Relaxed point defects in Sc3IrO6 (R-3)

Each is one defect in a periodic cell, named by the atoms that it adds and removes. Nearby atoms may have rearranged, and its site needn't be the most stable one. Unless it was free, the lattice is the bulk crystal's, which may come from another functional.

One interstitial Pt atom (Ir8O48PtSc24, charge +4), loosely relaxed in r2SCAN:
81
Lattice="0 0 -10.3667 -8.8506 5.1099 -3.4556 8.8506 5.1099 -3.4556" pbc="T T T"
O 0.441 8.894 -15.788
Ir 4.412 7.66 -15.54
Sc -1.72 8.224 -15.27
O 2.597 7.862 -14.516
O -5.188 4.191 -13.113
O 3.66 4.191 -13.095
O -1.039 8.869 -13.105
O 7.195 5.108 -12.716
O 0.606 3.684 -12.486
O -1.527 5.328 -12.513
Sc 5.188 5.639 -12.494
Sc -3.6 5.655 -12.53
O 0.947 6.343 -12.515
Sc 2.303 7.979 -12.464
Ir 4.396 2.542 -12.075
Sc -1.359 3.401 -11.766
Sc 2.169 4.799 -11.675
O -5.401 6.466 -11.728
O 3.479 6.455 -11.689
Sc -0.787 7.109 -11.677
O -2.861 7.463 -11.739
Sc -6.534 4.763 -11.634
O -3.389 4.046 -11.131
O 2.633 2.737 -10.997
O 5.426 4.024 -11.012
Pt 8.527 5.167 -10.954
O 0.785 8.57 -11.046
Ir -4.404 7.672 -10.379
O -1.028 3.789 -9.784
O -0.706 6.725 -9.697
O 1.852 5.008 -9.646
O -6.905 4.947 -9.537
Sc -3.129 4.282 -9.139
O -3.814 6.217 -9.082
Sc 2.285 2.96 -8.993
Sc 5.749 4.297 -8.991
O 5.028 6.225 -8.976
O 2.932 7.881 -9.021
Sc 0.861 8.172 -9.013
O 0.682 1.245 -8.895
Ir 0.055 5.155 -8.643
Ir -8.737 5.116 -8.478
O -2.857 2.349 -8.276
Sc -2.23 7.298 -8.317
O -0.901 8.969 -8.27
Sc -0.849 2.603 -8.192
O -4.956 3.975 -8.201
O 3.835 4.012 -8.218
Sc -5.691 5.964 -8.164
Sc 3.072 5.984 -8.187
O -1.777 5.141 -7.668
O 7.14 5.277 -7.578
O 1.048 6.618 -7.562
O 0.846 3.582 -7.502
Ir -4.385 2.533 -6.893
O -2.772 7.327 -6.343
O -0.723 1.584 -6.178
O -5.454 6.183 -6.154
O 3.363 6.184 -6.166
Sc -2.172 5.304 -5.657
O 5.409 3.759 -5.575
O 2.954 2.761 -5.542
Sc 0.916 3.106 -5.495
O -3.47 3.728 -5.532
Sc 6.685 5.415 -5.544
Sc 1.364 6.802 -5.533
O -0.929 3.82 -4.804
Sc -5.214 4.589 -4.757
Sc 3.665 4.598 -4.758
O -7.291 4.903 -4.763
O 1.568 4.912 -4.762
O -0.629 6.492 -4.846
Sc -2.273 2.218 -4.701
O -3.623 6.018 -4.182
O 1.113 1.471 -4.107
O 5.167 6.031 -4.148
Ir 0.002 5.094 -3.47
Ir 8.825 5.096 -3.483
O -2.655 2.355 -2.729
Sc 1.408 1.73 -2.066
O -0.555 1.41 -1.368

One interstitial Pt atom (Ir8O48PtSc24, charge +2), loosely relaxed in r2SCAN:
81
Lattice="0 0 -10.3667 -8.8506 5.1099 -3.4556 8.8506 5.1099 -3.4556" pbc="T T T"
O 0.54 8.708 -16.145
Ir -4.405 7.675 -15.537
Sc -1.45 8.478 -15.098
O 2.699 7.694 -14.454
Pt 1.144 9.271 -14.296
Ir 0.027 5.114 -13.768
O 3.657 4.19 -13.124
O -1.146 8.729 -13.01
Sc -6.572 5.121 -12.81
O 7.288 5.292 -12.486
Sc -3.546 5.624 -12.524
Sc 5.222 5.588 -12.511
O 0.585 3.66 -12.435
O -1.498 5.315 -12.432
O 0.973 6.337 -12.405
Sc 2.338 7.913 -12.288
O -5.396 6.459 -11.897
Sc -1.377 3.377 -11.677
Sc 2.178 4.749 -11.679
O -2.916 7.433 -11.694
O 3.517 6.369 -11.633
Sc -0.806 7.138 -11.635
O -3.384 4.021 -11.1
O 2.652 2.709 -11.04
O 5.465 4.038 -11.035
O 0.7 8.588 -10.981
Ir -4.474 7.625 -10.406
Ir 4.467 7.636 -10.358
O -1.065 3.632 -9.664
O 1.805 4.984 -9.66
O -0.735 6.744 -9.624
O 0.814 1.446 -9.274
O -7.011 4.92 -9.231
Sc -3.032 4.265 -9.076
O -3.802 6.219 -9.079
O 2.881 7.874 -9.054
Sc 2.2 3.011 -9.009
Sc 5.736 4.264 -9.008
O 5.007 6.239 -8.97
Sc 0.791 8.151 -8.978
Ir -0.004 5.093 -8.62
Ir 8.818 5.11 -8.568
O -2.895 2.317 -8.268
O -0.978 8.991 -8.288
Sc -0.836 2.064 -8.201
O -4.91 3.995 -8.217
O 3.807 4.012 -8.217
Sc -5.654 6.001 -8.183
Sc 3.058 5.971 -8.219
Sc -2.254 7.318 -8.232
O -1.805 5.271 -7.613
O 7.03 5.282 -7.612
O 1.045 6.564 -7.588
O 0.717 3.448 -7.548
O -0.779 1.637 -6.157
O -5.456 6.22 -6.203
O 3.37 6.164 -6.192
O -2.602 7.507 -6.216
O -3.357 3.768 -5.656
O 2.868 2.748 -5.56
O 5.333 3.72 -5.601
Sc -2.089 5.443 -5.589
Sc 6.612 5.412 -5.609
Sc 1.368 6.736 -5.569
Sc 0.79 3.04 -5.536
Ir 4.401 7.653 -5.176
Sc -5.084 4.557 -4.992
Sc 3.605 4.566 -4.776
O 1.528 4.863 -4.776
Sc -2.248 2.241 -4.744
O -0.934 3.895 -4.729
O -0.562 6.56 -4.737
O -7.213 4.926 -4.624
O -3.609 6.023 -4.198
O 5.151 6.014 -4.163
O 0.979 1.458 -4.081
Ir 8.745 5.141 -3.513
O -4.925 4.093 -2.967
O -2.672 2.358 -2.729
Sc 1.366 1.733 -2.088
O -0.624 1.413 -1.415

One interstitial Pt atom (Ir8O48PtSc24), loosely relaxed in r2SCAN:
81
Lattice="0 0 -10.3667 -8.8506 5.1099 -3.4556 8.8506 5.1099 -3.4556" pbc="T T T"
O 0.609 8.756 -15.954
Sc -1.667 8.373 -15.455
O 2.7 7.879 -14.511
Ir -8.845 5.106 -13.785
Ir 0.002 5.147 -13.813
Pt 0.15 9.121 -13.764
O -1.514 8.119 -13.463
O -5.094 4.203 -13.135
O 3.629 4.213 -13.124
O 7.281 5.298 -12.495
Sc -3.538 5.668 -12.527
Sc 5.198 5.69 -12.502
Sc 2.282 8.003 -12.467
O 0.578 3.752 -12.392
O -1.498 5.334 -12.442
O 0.984 6.337 -12.438
Ir -4.373 2.558 -12.087
Sc -6.536 4.81 -11.783
Sc -1.346 3.404 -11.658
O -5.317 6.466 -11.749
O 3.469 6.481 -11.707
Sc -0.751 7.187 -11.705
Sc 2.192 4.808 -11.65
O -2.878 7.456 -11.615
O -3.353 4.065 -11.072
O 5.332 4.128 -11.132
O 2.65 2.76 -11.006
O 0.846 8.615 -10.939
O -7.019 5.091 -9.666
O -0.713 6.738 -9.678
O -1.024 3.574 -9.632
O 1.853 4.962 -9.622
Sc 5.803 4.224 -9.088
O 0.983 1.212 -9
Sc 2.268 2.91 -8.99
Sc -3.067 4.248 -9.044
O -3.875 6.206 -9.027
O 5.053 6.214 -9.014
O 2.919 7.861 -8.971
Sc 0.824 8.162 -8.962
Ir 0.024 5.085 -8.636
Sc -2.258 7.292 -8.354
O 3.891 3.987 -8.257
Sc -0.775 2.009 -8.181
O -2.873 2.346 -8.217
O -5.002 4.009 -8.217
Sc 3.104 5.949 -8.205
Sc -5.771 6.013 -8.153
O -0.956 8.96 -8.181
O -1.8 5.225 -7.664
O 0.77 3.454 -7.585
O 7.033 5.2 -7.574
O 1.077 6.552 -7.588
Ir -4.415 2.549 -6.88
Ir 4.426 2.56 -6.892
O -2.806 7.339 -6.386
O -5.446 6.135 -6.159
O 3.413 6.19 -6.187
O -0.694 1.68 -6.107
Sc -2.176 5.349 -5.649
Sc 1.383 6.816 -5.565
O 2.904 2.786 -5.546
Sc 0.815 3.125 -5.531
O -3.45 3.714 -5.521
O 5.381 3.773 -5.548
Sc 6.705 5.42 -5.545
O -0.596 6.461 -4.978
Ir 0.109 0.159 -4.874
Sc -5.2 4.573 -4.776
Sc 3.634 4.601 -4.77
O 1.556 4.928 -4.771
Sc -2.223 2.195 -4.734
O -0.956 3.895 -4.747
O -7.285 4.892 -4.724
O -3.644 6.024 -4.19
O 5.204 6.018 -4.152
O 1.156 1.795 -3.96
O -2.556 2.368 -2.728
Sc 1.388 1.754 -2.001
Ir 4.385 2.554 -1.743
O -0.568 1.431 -1.302

One interstitial Pt atom (Ir8O48PtSc24, charge -2), loosely relaxed in r2SCAN:
81
Lattice="0 0 -10.3667 -8.8506 5.1099 -3.4556 8.8506 5.1099 -3.4556" pbc="T T T"
O 0.675 8.658 -16.2
Sc -1.361 8.453 -15.311
O 2.693 7.749 -14.583
Ir 0.03 5.185 -13.764
Pt 0.368 9.392 -13.404
O -1.36 8.432 -13.298
O 3.65 4.183 -13.161
Sc 2.375 8.007 -12.619
O 0.582 3.712 -12.451
O 7.334 5.342 -12.457
Sc -3.559 5.589 -12.522
Sc 5.248 5.623 -12.543
O -1.479 5.35 -12.407
O 0.975 6.407 -12.321
O -5.325 6.457 -11.864
Sc -6.624 4.751 -11.848
O 3.516 6.435 -11.76
Sc 2.186 4.787 -11.71
O -2.903 7.38 -11.716
Sc -1.337 3.395 -11.649
Sc -0.791 7.263 -11.622
O 5.401 4.066 -11.194
O 2.606 2.712 -11.101
O -3.353 4.006 -11.061
O 0.392 8.873 -10.664
Ir -4.415 7.642 -10.413
Ir 4.413 7.65 -10.369
Ir 0.012 0.019 -10.337
O -6.629 5.046 -9.845
O 1.797 4.913 -9.685
O -1.049 3.549 -9.607
O -0.721 6.711 -9.606
Sc 2.227 2.859 -9.075
Sc 5.671 4.156 -9.147
O -3.761 6.203 -9.097
O 4.954 6.188 -9.069
O 0.947 1.23 -9.008
Sc -3.025 4.235 -9.035
O 2.867 7.863 -9.016
Sc 0.781 8.212 -8.856
Ir 0.003 5.044 -8.621
O 3.784 3.952 -8.272
Sc 3.04 5.918 -8.258
Sc -5.679 6.011 -8.288
Sc -2.242 7.306 -8.255
O -2.884 2.314 -8.218
O -4.961 3.99 -8.245
Sc -0.79 2.012 -8.108
O -1.007 8.971 -8.114
O 0.777 3.408 -7.575
O 6.656 4.998 -7.618
O -1.8 5.213 -7.593
O 1.066 6.477 -7.599
O -2.658 7.434 -6.252
O -5.405 6.094 -6.219
O 3.424 6.157 -6.249
O -0.806 1.786 -6.01
O 2.936 2.843 -5.64
O -3.467 3.741 -5.561
O 5.386 3.708 -5.553
Sc -2.165 5.395 -5.578
Sc 6.78 5.409 -5.632
Sc 1.388 6.781 -5.589
Sc 0.799 3.125 -5.521
Ir -4.448 7.637 -5.222
Ir 4.488 7.616 -5.202
O -0.563 6.512 -4.864
Sc -5.207 4.583 -4.811
Sc 3.666 4.594 -4.814
O 1.565 4.904 -4.75
Sc -2.354 2.175 -4.705
O -0.951 3.967 -4.693
O -7.263 4.941 -4.707
Ir -0.269 0.528 -4.353
O 1.403 1.69 -4.178
O -3.645 6.011 -4.172
O 5.245 5.974 -4.182
O -5.084 4.139 -2.801
O -2.552 2.386 -2.708
Sc 1.322 1.696 -2.164
O -0.583 1.507 -1.187

One interstitial Pt atom (Ir8O48PtSc24, charge -4), loosely relaxed in r2SCAN:
81
Lattice="0 0 -10.3667 -8.8506 5.1099 -3.4556 8.8506 5.1099 -3.4556" pbc="T T T"
Ir 0.009 10.196 -17.251
O 0.668 8.649 -16.16
Sc -1.305 8.472 -15.23
O 2.627 7.788 -14.526
O -1.319 8.417 -13.222
Pt 0.323 9.549 -13.234
O -5.122 4.184 -13.122
O 3.653 4.157 -13.149
O -1.487 5.342 -12.457
O 7.298 5.307 -12.509
Sc -3.57 5.621 -12.503
Sc 5.223 5.598 -12.535
O 0.992 6.248 -12.504
Sc 2.29 7.962 -12.464
O 0.557 3.684 -12.418
O -5.32 6.465 -11.823
Sc -1.386 3.404 -11.712
Sc 2.185 4.737 -11.705
Sc -6.673 4.752 -11.743
O 3.49 6.39 -11.713
Sc -0.686 7.17 -11.665
O -2.869 7.379 -11.683
O -0.68 1.552 -11.38
O 2.628 2.702 -11.067
O -3.401 4.046 -11.072
O 5.438 4.052 -11.143
O 1.012 8.18 -10.887
Ir 4.431 7.649 -10.388
Ir -4.404 7.654 -10.392
O -6.714 5.28 -9.806
O -1.096 3.718 -9.678
O 1.817 4.937 -9.683
O -0.826 6.746 -9.632
O 0.972 1.221 -9.055
Sc 2.262 2.853 -9.051
Sc 5.749 4.171 -9.091
Sc -3.082 4.291 -9.058
O 4.995 6.182 -9.092
O -3.82 6.244 -9.029
Sc 0.838 8.155 -8.966
O 2.978 7.845 -8.935
Ir 0.007 5.111 -8.648
O -2.97 2.345 -8.393
Sc -0.829 2.077 -8.342
O 3.839 3.958 -8.284
O -5.002 4.012 -8.243
Sc 3.084 5.91 -8.249
Sc -5.734 6.041 -8.2
Sc -2.255 7.341 -8.24
O -0.954 8.948 -8.171
O 0.816 3.465 -7.671
O 6.739 5.038 -7.569
O -1.807 5.258 -7.622
O 1.107 6.523 -7.617
O -0.994 1.937 -6.431
O 3.412 6.148 -6.224
O -2.625 7.47 -6.218
O -5.395 6.08 -6.149
O 2.927 2.828 -5.653
Sc 0.688 2.967 -5.607
O -3.465 3.759 -5.595
Sc -2.172 5.397 -5.607
Sc 6.773 5.446 -5.585
Sc 1.405 6.771 -5.581
O 5.371 3.739 -5.523
Ir -4.425 7.631 -5.189
Ir 4.433 7.642 -5.177
O -0.55 6.491 -4.868
Sc -2.232 2.139 -4.788
O -0.979 3.929 -4.815
Sc -5.185 4.565 -4.764
Sc 3.608 4.565 -4.805
O 1.515 4.842 -4.837
O -7.256 4.85 -4.691
O -3.615 6.009 -4.152
O 5.167 5.986 -4.164
O 1.437 1.854 -4.05
Ir -0.222 0.701 -4.027
Ir 0.01 5.081 -3.469
O -2.633 2.406 -2.734
Sc 1.238 1.643 -2.065

One interstitial Pt atom (Ir8O48PtSc24, charge -3, atomic moments summing to 0.9 μB), relaxed in r2SCAN:
81
Lattice="0 0 -10.3667 -8.8506 5.1099 -3.4556 8.8506 5.1099 -3.4556" pbc="T T T"
Ir 0.013 10.199 -17.255
O 0.623 8.716 -16.022
Sc -1.394 8.458 -15.251
O 2.632 7.795 -14.537
O -1.355 8.42 -13.237
Pt 0.264 9.569 -13.23
O -5.114 4.183 -13.119
O 3.639 4.162 -13.146
O 7.286 5.302 -12.529
Sc -3.55 5.624 -12.503
Sc 5.211 5.616 -12.545
O 0.991 6.28 -12.519
Sc 2.304 8.016 -12.47
O 0.585 3.683 -12.426
O -1.474 5.335 -12.445
Sc -6.621 4.769 -11.75
O -5.318 6.462 -11.811
Sc -1.36 3.391 -11.722
Sc 2.181 4.785 -11.699
O 3.486 6.422 -11.73
Sc -0.685 7.178 -11.668
O -2.874 7.38 -11.671
O 5.418 4.067 -11.152
O -3.379 4.034 -11.084
O 2.656 2.733 -11.041
O 1.013 8.21 -10.901
Ir -4.412 7.647 -10.382
Ir 4.433 7.647 -10.386
O -6.702 5.168 -9.763
O -1.059 3.68 -9.694
O 1.818 4.949 -9.678
O -0.811 6.745 -9.639
Sc 5.719 4.165 -9.092
Sc -3.06 4.283 -9.069
O 4.972 6.168 -9.09
O 0.982 1.214 -9.047
Sc 2.257 2.866 -9.03
O -3.819 6.233 -9.031
Sc 0.836 8.173 -8.98
O 2.972 7.845 -8.94
Ir 0.01 5.11 -8.647
O -2.962 2.347 -8.389
Sc -0.826 2.058 -8.335
O 3.824 3.961 -8.258
Sc -2.248 7.329 -8.253
O -4.969 4.02 -8.224
Sc 3.066 5.916 -8.236
Sc -5.72 6.032 -8.194
O -0.96 8.956 -8.179
O 0.811 3.468 -7.659
O 6.742 5.037 -7.585
O -1.802 5.247 -7.627
O 1.075 6.555 -7.603
O -1.005 1.957 -6.427
O 3.398 6.153 -6.214
O -2.647 7.448 -6.239
O -5.397 6.082 -6.141
O 2.906 2.804 -5.642
Sc 0.68 2.981 -5.607
O -3.462 3.748 -5.588
Sc -2.166 5.378 -5.61
Sc 6.722 5.412 -5.591
Sc 1.384 6.786 -5.569
O 5.359 3.729 -5.519
Ir -4.424 7.637 -5.191
Ir 4.442 7.638 -5.185
O 1.503 4.851 -4.85
O -0.569 6.495 -4.863
Sc -2.261 2.127 -4.814
O -0.983 3.909 -4.786
Sc -5.174 4.55 -4.758
Sc 3.59 4.559 -4.805
O -7.241 4.863 -4.68
O -3.611 6.011 -4.155
O 5.169 5.982 -4.178
Ir -0.203 0.663 -4.069
O 1.408 1.84 -4.019
Ir 0.012 5.087 -3.466
O -2.615 2.386 -2.744
Sc 1.396 1.682 -2.019
O -0.603 1.488 -1.183

One interstitial Pt atom (Ir8O48PtSc24, charge -1, atomic moments summing to 0.9 μB), relaxed in r2SCAN:
81
Lattice="0 0 -10.3667 -8.8506 5.1099 -3.4556 8.8506 5.1099 -3.4556" pbc="T T T"
O 0.608 8.757 -15.965
Sc -1.497 8.427 -15.346
O 2.689 7.794 -14.537
Ir 0.017 5.17 -13.779
Pt 0.277 9.41 -13.51
O -1.407 8.387 -13.339
O -5.071 4.138 -13.159
O 3.628 4.195 -13.149
O 7.307 5.332 -12.473
Sc -3.541 5.594 -12.533
Sc 5.216 5.659 -12.538
Sc 2.295 8.062 -12.511
O 0.589 3.712 -12.442
O -1.476 5.33 -12.409
O 0.96 6.397 -12.371
O -5.314 6.471 -11.86
Sc -6.551 4.782 -11.826
O 3.483 6.474 -11.753
Sc -1.326 3.37 -11.656
Sc 2.177 4.818 -11.695
Sc -0.794 7.239 -11.662
O -2.905 7.376 -11.705
O 5.364 4.088 -11.194
O 2.629 2.744 -11.058
O -3.337 4 -11.071
O 0.704 8.758 -10.821
Ir -4.42 7.643 -10.405
Ir 4.415 7.651 -10.359
Ir 0.01 0.008 -10.324
O -6.708 5.07 -9.829
O 1.802 4.942 -9.667
O -1.02 3.552 -9.619
O -0.716 6.742 -9.644
Sc 5.655 4.152 -9.141
O -3.784 6.198 -9.095
O 4.96 6.186 -9.052
O 0.95 1.227 -8.999
Sc 2.216 2.881 -9.042
Sc -3.034 4.234 -9.048
O 2.89 7.856 -8.994
Sc 0.805 8.203 -8.921
Ir 0.004 5.075 -8.625
Sc -5.698 6.014 -8.268
Sc -2.242 7.292 -8.289
O -2.88 2.326 -8.215
O -4.964 4.003 -8.234
O 3.78 3.965 -8.249
Sc 3.036 5.93 -8.227
O -0.975 8.966 -8.152
Sc -0.792 2.001 -8.119
O 0.745 3.436 -7.571
O 6.74 4.958 -7.646
O -1.803 5.215 -7.616
O 1.047 6.542 -7.574
O -2.71 7.405 -6.301
O -5.406 6.087 -6.202
O 3.406 6.167 -6.219
O -0.778 1.749 -6
O 2.925 2.835 -5.63
O 5.379 3.713 -5.553
Sc -2.163 5.373 -5.601
Sc 6.746 5.372 -5.633
Sc 1.384 6.814 -5.55
Sc 0.806 3.141 -5.525
O -3.452 3.722 -5.549
Ir -4.46 7.643 -5.222
Ir 4.485 7.615 -5.184
O -0.585 6.507 -4.884
Sc -5.194 4.565 -4.8
Sc 3.653 4.595 -4.802
O 1.555 4.925 -4.762
Sc -2.335 2.164 -4.731
O -0.955 3.932 -4.701
O -7.256 4.921 -4.688
Ir -0.144 0.423 -4.442
O -3.638 6.015 -4.185
O 5.246 5.966 -4.183
O 1.376 1.734 -4.109
O -2.553 2.343 -2.726
Sc 1.421 1.72 -2.083
O -0.544 1.438 -1.289

One interstitial Pt atom (Ir8O48PtSc24, charge +1, atomic moments summing to 0.9 μB), loosely relaxed in r2SCAN:
81
Lattice="0 0 -10.3667 -8.8506 5.1099 -3.4556 8.8506 5.1099 -3.4556" pbc="T T T"
Ir 0.007 10.21 -17.228
O 0.585 8.772 -15.896
Sc -1.667 8.368 -15.441
O 2.702 7.898 -14.504
Ir 0.002 5.149 -13.818
Pt 0.178 9.216 -13.751
O -1.474 8.185 -13.438
O -5.101 4.192 -13.141
O 3.625 4.213 -13.125
O -1.507 5.31 -12.455
O 7.285 5.296 -12.485
Sc -3.547 5.651 -12.535
Sc 5.196 5.687 -12.499
Sc 2.292 8 -12.465
O 0.581 3.732 -12.425
O 0.979 6.348 -12.441
Ir -4.374 2.552 -12.088
Sc -6.516 4.823 -11.784
O -5.317 6.471 -11.756
Sc -1.343 3.385 -11.661
Sc 2.183 4.81 -11.657
O 3.468 6.479 -11.706
Sc -0.782 7.131 -11.7
O -2.886 7.447 -11.639
O -3.346 4.05 -11.077
O 5.328 4.115 -11.132
O 2.643 2.758 -11.011
O 0.789 8.632 -10.948
Ir 4.437 7.653 -10.336
O -0.709 6.733 -9.68
O -1.015 3.568 -9.639
O 1.846 4.963 -9.628
O -7.009 5.122 -9.633
Sc -3.052 4.235 -9.051
Sc 5.755 4.212 -9.108
O -3.846 6.199 -9.054
O 0.981 1.212 -8.998
Sc 2.257 2.913 -8.998
O 5.054 6.206 -9.006
O 2.908 7.865 -8.986
Sc 0.82 8.153 -8.955
Ir 0.021 5.083 -8.636
O 3.872 3.987 -8.251
Sc -2.251 7.285 -8.347
Sc -0.779 2.01 -8.173
O -2.866 2.339 -8.209
O -4.995 4.008 -8.212
Sc -5.705 6.019 -8.171
Sc 3.094 5.952 -8.206
O -0.953 8.956 -8.172
O -1.799 5.222 -7.66
O 0.759 3.453 -7.583
O 7.086 5.161 -7.587
O 1.069 6.556 -7.579
Ir 4.428 2.56 -6.901
O -2.807 7.346 -6.381
O -5.455 6.139 -6.169
O 3.409 6.192 -6.189
O -0.694 1.684 -6.073
Sc 0.825 3.159 -5.551
O 5.387 3.77 -5.558
Sc -2.174 5.358 -5.648
Sc 1.386 6.821 -5.561
O 2.909 2.798 -5.548
O -3.455 3.723 -5.526
Sc 6.693 5.404 -5.518
O -0.597 6.48 -4.961
Ir 0.087 0.179 -4.811
Sc -5.205 4.574 -4.781
Sc 3.64 4.606 -4.771
O 1.561 4.941 -4.766
Sc -2.245 2.224 -4.739
O -0.953 3.901 -4.749
O -7.293 4.896 -4.727
O -3.649 6.025 -4.192
O 5.208 6.019 -4.146
O 1.155 1.733 -4.021
O -2.559 2.332 -2.733
Sc 1.411 1.757 -2.008
Ir 4.378 2.554 -1.746
O -0.545 1.406 -1.317

One interstitial Pt atom (Ir8O48PtSc24, charge +3, atomic moments summing to 1 μB), loosely relaxed in r2SCAN:
81
Lattice="0 0 -10.3667 -8.8506 5.1099 -3.4556 8.8506 5.1099 -3.4556" pbc="T T T"
O 0.456 8.895 -15.8
Ir 4.393 7.677 -15.551
Sc -1.736 8.265 -15.286
O 2.584 7.86 -14.504
O -5.189 4.228 -13.122
O 3.644 4.188 -13.099
O -1.005 8.877 -13.12
O 7.07 4.991 -12.857
O 0.6 3.69 -12.474
O -1.528 5.335 -12.5
Sc 5.186 5.635 -12.509
Sc -3.598 5.666 -12.529
O 0.944 6.347 -12.506
Sc 2.304 7.979 -12.446
Ir 4.399 2.541 -12.074
Sc -1.366 3.405 -11.769
Sc 2.17 4.806 -11.676
O -5.396 6.475 -11.721
O 3.469 6.457 -11.684
Sc -0.783 7.119 -11.676
O -2.855 7.478 -11.739
Sc -6.507 4.755 -11.623
O -3.4 4.061 -11.127
O 2.635 2.742 -10.994
O 5.41 4.029 -10.999
Pt 8.611 5.162 -10.974
O 0.789 8.558 -11.026
Ir -4.399 7.676 -10.372
O -1.026 3.772 -9.786
O -0.711 6.718 -9.696
O 1.857 5.009 -9.644
O -6.894 4.948 -9.501
Sc -3.12 4.278 -9.132
O -3.81 6.216 -9.075
Sc 2.291 2.963 -8.993
Sc 5.761 4.304 -8.993
O 5.035 6.228 -8.957
O 2.938 7.883 -9.015
Sc 0.865 8.175 -9
O 0.692 1.244 -8.919
Ir 0.054 5.145 -8.647
Ir -8.741 5.115 -8.454
O -2.848 2.334 -8.28
Sc -2.231 7.302 -8.312
O -0.904 8.968 -8.304
Sc -0.841 2.578 -8.194
O -4.943 3.974 -8.202
O 3.843 4.013 -8.22
Sc -5.681 5.967 -8.155
Sc 3.078 5.986 -8.188
O -1.773 5.13 -7.666
O 7.125 5.277 -7.562
O 1.042 6.614 -7.563
O 0.85 3.569 -7.508
Ir -4.376 2.53 -6.888
O -2.776 7.293 -6.344
O -0.692 1.572 -6.19
O -5.452 6.178 -6.15
O 3.35 6.185 -6.171
O 5.4 3.76 -5.554
Sc -2.16 5.309 -5.649
O 2.954 2.757 -5.538
Sc 0.914 3.094 -5.498
O -3.456 3.728 -5.523
Sc 6.663 5.423 -5.517
Sc 1.353 6.804 -5.531
O -0.916 3.815 -4.809
Sc -5.202 4.592 -4.762
Sc 3.652 4.604 -4.757
O -7.279 4.913 -4.751
O 1.557 4.91 -4.77
O -0.629 6.505 -4.848
Sc -2.262 2.214 -4.699
O -3.612 6.018 -4.179
O 5.127 6.052 -4.161
O 1.115 1.487 -4.086
Ir -0.003 5.101 -3.467
Ir 8.801 5.087 -3.497
O -2.665 2.368 -2.734
Sc 1.405 1.733 -2.053
O -0.567 1.414 -1.382
